Relaxed point defects in HoIrGe (Pnma)

Each is one defect in a periodic cell, named by the atoms that it adds and removes. Nearby atoms may have rearranged, and its site needn't be the most stable one. Unless it was free, the lattice is the bulk crystal's, which may come from another functional.

One Ho vacancy (Ge16Ho15Ir16), relaxed in r2SCAN:
47
Lattice="-6.823 0 7.5572 6.823 -8.5459 0 13.6459 -17.0919 15.1144" pbc="T T T"
Ge 5.385 -7.478 0.795
Ho 3.327 -5.336 1.372
Ho 6.769 -9.559 2.376
Ge 1.992 -3.214 2.902
Ir 4.42 -7.478 3.234
Ir 2.292 -5.346 4.221
Ge 4.827 -9.57 4.594
Ho 0.015 -3.23 5.211
Ho 3.551 -7.478 6.104
Ge 1.419 -5.355 6.706
Ir 5.655 -9.616 7.069
Ir -1.089 -5.328 7.08
Ir 7.923 -11.745 8.006
Ir 1.093 -7.478 8.058
Ge 12.24 -16.024 8.42
Ge 5.409 -11.754 8.383
Ho 10.177 -13.915 9
Ho 3.354 -9.587 9
Ho 13.599 -18.175 9.867
Ho 6.769 -13.942 9.933
Ge 8.815 -11.742 10.459
Ge 1.961 -7.478 10.643
Ir 4.513 -11.775 10.847
Ir 11.337 -16.024 10.854
Ir 9.207 -13.83 11.794
Ir 2.384 -9.671 11.794
Ge 11.666 -18.16 12.183
Ge 4.827 -13.932 12.152
Ho 6.838 -11.725 12.769
Ho 10.161 -16.024 13.591
Ho 3.418 -11.768 13.646
Ge 8.098 -13.983 14.114
Ge 1.275 -9.519 14.114
Ir 12.556 -18.173 14.637
Ir 5.655 -13.886 14.626
Ir 14.746 -20.303 15.563
Ir 7.898 -16.024 15.561
Ge 12.232 -20.293 15.94
Ho 10.15 -18.166 16.487
Ho 13.599 -22.418 17.425
Ge 8.79 -16.024 17.998
Ir 11.336 -20.272 18.404
Ir 9.115 -18.155 19.335
Ge 11.666 -22.433 19.74
Ho 6.878 -16.024 20.338
Ho 10.241 -20.279 21.203
Ge 8.242 -18.146 21.82
